Relaxed structures from a DFT study of WBr adsorbed on W(110)

They can include metastable forms and reference structures, such as a clean host or a free molecule. Learned potentials proposed many of the starting structures, and made any amorphous part.

A slab (BrW65), relaxed in rev-vdW-DF2 with the first 32 atoms held:
66
Lattice="10.9878 0 0 -3.6626 10.3594 0 0 0 25" pbc="T T F"
W 0 0 6
W 2.747 0 6
W 5.494 0 6
W 8.241 0 6
W -0.916 2.59 6
W 1.831 2.59 6
W 4.578 2.59 6
W 7.325 2.59 6
W -1.831 5.18 6
W 0.916 5.18 6
W 3.663 5.18 6
W 6.41 5.18 6
W -2.747 7.769 6
W 0 7.769 6
W 2.747 7.769 6
W 5.494 7.769 6
W 0.916 1.295 8.243
W 3.663 1.295 8.243
W 6.41 1.295 8.243
W 9.156 1.295 8.243
W 0 3.885 8.243
W 2.747 3.885 8.243
W 5.494 3.885 8.243
W 8.241 3.885 8.243
W -0.916 6.475 8.243
W 1.831 6.475 8.243
W 4.578 6.475 8.243
W 7.325 6.475 8.243
W -1.831 9.064 8.243
W 0.916 9.064 8.243
W 3.663 9.064 8.243
W 6.41 9.064 8.243
W 2.747 0 10.495
W 8.238 0.001 10.491
W 10.98 0.007 10.495
W 1.822 2.595 10.495
W 4.566 2.563 10.453
W 7.319 2.586 10.493
W 10.061 2.598 10.497
W -1.83 5.187 10.493
W 0.913 5.182 10.491
W 3.665 5.173 10.496
W 6.402 5.185 10.477
W -2.726 7.79 10.453
W 0.011 7.767 10.488
W 2.762 7.759 10.498
W 5.501 7.769 10.496
W 1.837 10.35 10.488
W 3.669 1.295 12.631
W 2.713 3.877 12.647
W -1.829 9.059 12.631
W 6.406 9.099 12.648
W 0.914 1.296 12.664
W 6.432 1.285 12.665
W 9.157 1.319 12.67
W -0.022 3.876 12.67
W 5.481 3.861 12.662
W 8.235 3.889 12.75
W -0.899 6.457 12.665
W 1.819 6.471 12.653
W 7.343 6.495 12.662
W 0.919 9.062 12.651
W 3.662 9.077 12.653
W 4.579 6.474 12.821
W 6.309 5.251 14.521
Br 4.354 6.633 15.529

A slab (BrW65), relaxed in rev-vdW-DF2 with the first 32 atoms held:
66
Lattice="10.9878 0 0 -3.6626 10.3594 0 0 0 25" pbc="T T F"
W 0 0 6
W 2.747 0 6
W 5.494 0 6
W 8.241 0 6
W -0.916 2.59 6
W 1.831 2.59 6
W 4.578 2.59 6
W 7.325 2.59 6
W -1.831 5.18 6
W 0.916 5.18 6
W 3.663 5.18 6
W 6.41 5.18 6
W -2.747 7.769 6
W 0 7.769 6
W 2.747 7.769 6
W 5.494 7.769 6
W 0.916 1.295 8.243
W 3.663 1.295 8.243
W 6.41 1.295 8.243
W 9.156 1.295 8.243
W 0 3.885 8.243
W 2.747 3.885 8.243
W 5.494 3.885 8.243
W 8.241 3.885 8.243
W -0.916 6.475 8.243
W 1.831 6.475 8.243
W 4.578 6.475 8.243
W 7.325 6.475 8.243
W -1.831 9.064 8.243
W 0.916 9.064 8.243
W 3.663 9.064 8.243
W 6.41 9.064 8.243
W 0 0 10.494
W 5.494 0 10.49
W 8.233 0.011 10.492
W 1.811 2.562 10.457
W 4.572 2.584 10.491
W 7.31 2.601 10.498
W 10.059 2.594 10.492
W -1.831 5.18 10.49
W 0.912 5.172 10.491
W 3.663 5.18 10.474
W 6.413 5.188 10.491
W -2.734 7.766 10.492
W 0.016 7.758 10.498
W 2.753 7.775 10.491
W 5.513 7.798 10.457
W -0.908 10.348 10.492
W 0.913 1.291 12.633
W 2.704 3.825 12.645
W 4.62 6.535 12.645
W 6.412 9.069 12.633
W 3.681 1.263 12.662
W 6.403 1.316 12.666
W 9.15 1.3 12.658
W -0.036 3.891 12.662
W 8.219 3.884 12.666
W -0.894 6.475 12.666
W 7.361 6.468 12.662
W 0.922 9.043 12.666
W -1.825 9.06 12.658
W 3.644 9.097 12.662
W 5.441 3.922 12.768
W 1.885 6.437 12.768
W 3.669 5.175 14.522
Br 3.673 5.169 16.956

A slab (BrW65), relaxed in rev-vdW-DF2 with the first 32 atoms held:
66
Lattice="10.9878 0 0 -3.6626 10.3594 0 0 0 25" pbc="T T F"
W 0 0 6
W 2.747 0 6
W 5.494 0 6
W 8.241 0 6
W -0.916 2.59 6
W 1.831 2.59 6
W 4.578 2.59 6
W 7.325 2.59 6
W -1.831 5.18 6
W 0.916 5.18 6
W 3.663 5.18 6
W 6.41 5.18 6
W -2.747 7.769 6
W 0 7.769 6
W 2.747 7.769 6
W 5.494 7.769 6
W 0.916 1.295 8.243
W 3.663 1.295 8.243
W 6.41 1.295 8.243
W 9.156 1.295 8.243
W 0 3.885 8.243
W 2.747 3.885 8.243
W 5.494 3.885 8.243
W 8.241 3.885 8.243
W -0.916 6.475 8.243
W 1.831 6.475 8.243
W 4.578 6.475 8.243
W 7.325 6.475 8.243
W -1.831 9.064 8.243
W 0.916 9.064 8.243
W 3.663 9.064 8.243
W 6.41 9.064 8.243
W 2.734 0.011 10.496
W 5.491 0.002 10.496
W 1.818 2.599 10.504
W 4.563 2.597 10.496
W 7.309 2.565 10.451
W 10.073 2.583 10.503
W -1.829 5.178 10.475
W 0.922 5.18 10.503
W 3.673 5.186 10.479
W 6.409 5.168 10.49
W -2.737 7.773 10.49
W 0.018 7.793 10.452
W 2.756 7.767 10.492
W 5.509 7.758 10.499
W 7.322 10.346 10.48
W 4.583 10.35 10.492
W 6.413 1.297 12.635
W 0.913 9.06 12.635
W 0.916 1.294 12.69
W 3.702 1.266 12.657
W 9.159 1.263 12.651
W 8.218 3.848 12.665
W 2.747 3.884 12.69
W 5.463 3.889 12.66
W -0.889 6.508 12.664
W 1.861 6.482 12.651
W 4.59 6.474 12.664
W -1.847 9.09 12.661
W 3.671 9.056 12.661
W 6.413 9.053 12.664
W -0.079 3.94 12.781
W 7.345 6.46 12.772
W 9 5.291 14.502
Br 1.327 2.948 14.819

A slab (BrW65), relaxed in rev-vdW-DF2 with the first 32 atoms held:
66
Lattice="10.9878 0 0 -3.6626 10.3594 0 0 0 25" pbc="T T F"
W 0 0 6
W 2.747 0 6
W 5.494 0 6
W 8.241 0 6
W -0.916 2.59 6
W 1.831 2.59 6
W 4.578 2.59 6
W 7.325 2.59 6
W -1.831 5.18 6
W 0.916 5.18 6
W 3.663 5.18 6
W 6.41 5.18 6
W -2.747 7.769 6
W 0 7.769 6
W 2.747 7.769 6
W 5.494 7.769 6
W 0.916 1.295 8.243
W 3.663 1.295 8.243
W 6.41 1.295 8.243
W 9.156 1.295 8.243
W 0 3.885 8.243
W 2.747 3.885 8.243
W 5.494 3.885 8.243
W 8.241 3.885 8.243
W -0.916 6.475 8.243
W 1.831 6.475 8.243
W 4.578 6.475 8.243
W 7.325 6.475 8.243
W -1.831 9.064 8.243
W 0.916 9.064 8.243
W 3.663 9.064 8.243
W 6.41 9.064 8.243
W 8.225 0.011 10.498
W 10.975 0.004 10.492
W -0.916 2.59 10.491
W 1.828 2.582 10.491
W 4.578 2.59 10.474
W 7.329 2.598 10.491
W -1.818 5.176 10.492
W 0.931 5.168 10.498
W 3.669 5.186 10.491
W 6.429 5.208 10.457
W -2.747 7.769 10.494
W 0.008 7.758 10.492
W 2.747 7.769 10.491
W 5.486 7.781 10.492
W -0.936 10.331 10.457
W 1.825 10.353 10.491
W 3.62 1.235 12.645
W 5.536 3.945 12.646
W 7.328 6.479 12.633
W -1.834 9.06 12.633
W 0.879 1.301 12.662
W 9.134 1.294 12.666
W 0.022 3.885 12.666
W 8.277 3.878 12.662
W -0.909 6.47 12.657
W 1.838 6.454 12.666
W 4.56 6.506 12.662
W 0.934 9.033 12.662
W 3.656 9.085 12.666
W 6.403 9.069 12.657
W 6.356 1.333 12.767
W 2.8 3.847 12.766
W 4.579 2.589 14.523
Br 4.581 2.587 16.957

A slab (BrW65), relaxed in rev-vdW-DF2 with the first 32 atoms held:
66
Lattice="10.9878 0 0 -3.6626 10.3594 0 0 0 25" pbc="T T F"
W 0 0 6
W 2.747 0 6
W 5.494 0 6
W 8.241 0 6
W -0.916 2.59 6
W 1.831 2.59 6
W 4.578 2.59 6
W 7.325 2.59 6
W -1.831 5.18 6
W 0.916 5.18 6
W 3.663 5.18 6
W 6.41 5.18 6
W -2.747 7.769 6
W 0 7.769 6
W 2.747 7.769 6
W 5.494 7.769 6
W 0.916 1.295 8.243
W 3.663 1.295 8.243
W 6.41 1.295 8.243
W 9.156 1.295 8.243
W 0 3.885 8.243
W 2.747 3.885 8.243
W 5.494 3.885 8.243
W 8.241 3.885 8.243
W -0.916 6.475 8.243
W 1.831 6.475 8.243
W 4.578 6.475 8.243
W 7.325 6.475 8.243
W -1.831 9.064 8.243
W 0.916 9.064 8.243
W 3.663 9.064 8.243
W 6.41 9.064 8.243
W -0.001 0 10.495
W 5.49 0.001 10.491
W 8.232 0.007 10.495
W 1.818 2.563 10.453
W 4.571 2.587 10.492
W 7.313 2.598 10.497
W 10.062 2.595 10.495
W 0.917 5.173 10.496
W 3.655 5.185 10.477
W 6.41 5.187 10.492
W 9.154 5.183 10.491
W -2.737 7.767 10.488
W 0.015 7.759 10.498
W 2.753 7.77 10.496
W 5.514 7.791 10.453
W -0.91 10.351 10.488
W 0.921 1.295 12.631
W -0.035 3.877 12.648
W 3.658 9.099 12.648
W 6.411 9.059 12.631
W 3.684 1.286 12.665
W 6.41 1.319 12.67
W 9.154 1.297 12.665
W 2.732 3.861 12.661
W 8.218 3.876 12.67
W -0.928 6.471 12.653
W 4.595 6.495 12.662
W 7.341 6.457 12.665
W -1.829 9.063 12.651
W 0.914 9.077 12.653
W 5.487 3.89 12.75
W 1.831 6.474 12.82
W 3.564 5.248 14.521
Br 1.612 6.631 15.531
